Relaxed structures from a DFT study of CH2NH2 adsorbed on Ir(111)

They can include metastable forms and reference structures, such as a clean host or a free molecule. Learned potentials proposed many of the starting structures, and made any amorphous part.

A slab (CH4Ir96N), relaxed in rev-vdW-DF2 with the first 64 atoms held:
102
Lattice="10.9144 0 0 -5.4572 9.4522 0 0 0 27.5" pbc="T T F"
Ir 1.364 0.788 6
Ir 4.093 0.788 6
Ir 6.822 0.788 6
Ir 9.55 0.788 6
Ir 0 3.151 6
Ir 2.729 3.151 6
Ir 5.457 3.151 6
Ir 8.186 3.151 6
Ir -1.364 5.514 6
Ir 1.364 5.514 6
Ir 4.093 5.514 6
Ir 6.822 5.514 6
Ir -2.729 7.877 6
Ir 0 7.877 6
Ir 2.729 7.877 6
Ir 5.457 7.877 6
Ir 0 0 8.228
Ir 2.729 0 8.228
Ir 5.457 0 8.228
Ir 8.186 0 8.228
Ir -1.364 2.363 8.228
Ir 1.364 2.363 8.228
Ir 4.093 2.363 8.228
Ir 6.822 2.363 8.228
Ir -2.729 4.726 8.228
Ir 0 4.726 8.228
Ir 2.729 4.726 8.228
Ir 5.457 4.726 8.228
Ir -4.093 7.089 8.228
Ir -1.364 7.089 8.228
Ir 1.364 7.089 8.228
Ir 4.093 7.089 8.228
Ir 0 1.575 10.456
Ir 2.729 1.575 10.456
Ir 5.457 1.575 10.456
Ir 8.186 1.575 10.456
Ir -1.364 3.938 10.456
Ir 1.364 3.938 10.456
Ir 4.093 3.938 10.456
Ir 6.822 3.938 10.456
Ir -2.729 6.301 10.456
Ir 0 6.301 10.456
Ir 2.729 6.301 10.456
Ir 5.457 6.301 10.456
Ir -4.093 8.665 10.456
Ir -1.364 8.665 10.456
Ir 1.364 8.665 10.456
Ir 4.093 8.665 10.456
Ir 1.364 0.788 12.684
Ir 4.093 0.788 12.684
Ir 6.822 0.788 12.684
Ir 9.55 0.788 12.684
Ir 0 3.151 12.684
Ir 2.729 3.151 12.684
Ir 5.457 3.151 12.684
Ir 8.186 3.151 12.684
Ir -1.364 5.514 12.684
Ir 1.364 5.514 12.684
Ir 4.093 5.514 12.684
Ir 6.822 5.514 12.684
Ir -2.729 7.877 12.684
Ir 0 7.877 12.684
Ir 2.729 7.877 12.684
Ir 5.457 7.877 12.684
Ir 5.464 0.001 14.897
Ir 6.843 2.35 14.936
Ir 9.547 2.348 14.917
Ir 1.367 2.358 14.892
Ir 4.103 2.365 14.898
Ir -2.724 4.719 14.9
Ir 0.004 4.721 14.897
Ir 2.74 4.731 14.899
Ir 5.464 4.728 14.908
Ir -4.093 7.091 14.9
Ir -1.362 7.087 14.898
Ir 1.375 7.087 14.893
Ir 4.098 7.102 14.912
Ir 2.735 9.445 14.911
Ir 5.443 9.443 14.916
Ir -2.73 9.451 14.902
Ir 0.056 1.592 17.061
Ir 2.746 1.575 17.079
Ir 5.451 1.568 17.084
Ir -1.345 3.949 17.08
Ir 1.383 3.94 17.082
Ir 4.104 3.937 17.083
Ir 6.829 3.951 17.087
Ir -2.718 6.296 17.083
Ir 0.01 6.29 17.081
Ir 2.736 6.296 17.077
Ir 5.471 6.3 17.085
Ir 1.331 8.635 17.064
Ir -4.07 8.658 17.084
Ir -1.36 8.659 17.081
Ir 8.199 1.569 17.16
Ir 4.102 8.67 17.209
N 8.496 1.071 19.213
C 3.788 9.226 19.217
H 7.575 0.989 19.656
H 9.02 1.829 19.662
H 3.19 8.459 19.724
H 4.751 9.367 19.724

A slab (CH4Ir96N), relaxed in rev-vdW-DF2 with the first 64 atoms held:
102
Lattice="10.9144 0 0 -5.4572 9.4522 0 0 0 27.5" pbc="T T F"
Ir 1.364 0.788 6
Ir 4.093 0.788 6
Ir 6.822 0.788 6
Ir 9.55 0.788 6
Ir 0 3.151 6
Ir 2.729 3.151 6
Ir 5.457 3.151 6
Ir 8.186 3.151 6
Ir -1.364 5.514 6
Ir 1.364 5.514 6
Ir 4.093 5.514 6
Ir 6.822 5.514 6
Ir -2.729 7.877 6
Ir 0 7.877 6
Ir 2.729 7.877 6
Ir 5.457 7.877 6
Ir 0 0 8.228
Ir 2.729 0 8.228
Ir 5.457 0 8.228
Ir 8.186 0 8.228
Ir -1.364 2.363 8.228
Ir 1.364 2.363 8.228
Ir 4.093 2.363 8.228
Ir 6.822 2.363 8.228
Ir -2.729 4.726 8.228
Ir 0 4.726 8.228
Ir 2.729 4.726 8.228
Ir 5.457 4.726 8.228
Ir -4.093 7.089 8.228
Ir -1.364 7.089 8.228
Ir 1.364 7.089 8.228
Ir 4.093 7.089 8.228
Ir 0 1.575 10.456
Ir 2.729 1.575 10.456
Ir 5.457 1.575 10.456
Ir 8.186 1.575 10.456
Ir -1.364 3.938 10.456
Ir 1.364 3.938 10.456
Ir 4.093 3.938 10.456
Ir 6.822 3.938 10.456
Ir -2.729 6.301 10.456
Ir 0 6.301 10.456
Ir 2.729 6.301 10.456
Ir 5.457 6.301 10.456
Ir -4.093 8.665 10.456
Ir -1.364 8.665 10.456
Ir 1.364 8.665 10.456
Ir 4.093 8.665 10.456
Ir 1.364 0.788 12.684
Ir 4.093 0.788 12.684
Ir 6.822 0.788 12.684
Ir 9.55 0.788 12.684
Ir 0 3.151 12.684
Ir 2.729 3.151 12.684
Ir 5.457 3.151 12.684
Ir 8.186 3.151 12.684
Ir -1.364 5.514 12.684
Ir 1.364 5.514 12.684
Ir 4.093 5.514 12.684
Ir 6.822 5.514 12.684
Ir -2.729 7.877 12.684
Ir 0 7.877 12.684
Ir 2.729 7.877 12.684
Ir 5.457 7.877 12.684
Ir 2.732 -0.001 14.898
Ir -1.357 2.371 14.921
Ir 1.361 2.365 14.894
Ir 4.095 2.36 14.897
Ir 6.835 2.361 14.896
Ir -0.004 4.716 14.92
Ir 2.731 4.726 14.892
Ir 5.467 4.724 14.899
Ir -4.087 7.081 14.899
Ir -1.356 7.078 14.896
Ir 1.368 7.084 14.897
Ir 4.095 7.088 14.897
Ir -5.456 9.45 14.892
Ir 0.002 9.451 14.899
Ir 2.734 9.451 14.897
Ir -2.688 4.703 14.963
Ir 0.025 1.547 17.069
Ir 8.178 1.546 17.077
Ir 2.736 1.571 17.084
Ir 5.463 1.565 17.082
Ir 1.402 3.93 17.066
Ir 4.096 3.931 17.079
Ir 6.779 3.921 17.072
Ir -2.734 6.348 17.072
Ir 0.018 6.324 17.077
Ir 2.739 6.295 17.08
Ir 5.457 6.301 17.082
Ir -4.086 8.665 17.08
Ir -1.353 8.664 17.082
Ir 1.375 8.658 17.088
Ir 4.103 8.658 17.08
Ir -1.397 3.958 17.386
C -2.099 4.303 19.344
N -0.831 3.686 19.413
H -0.763 2.697 19.67
H 7.98 3.684 19.677
H -0.011 4.246 19.665
H -2.127 5.343 19.675
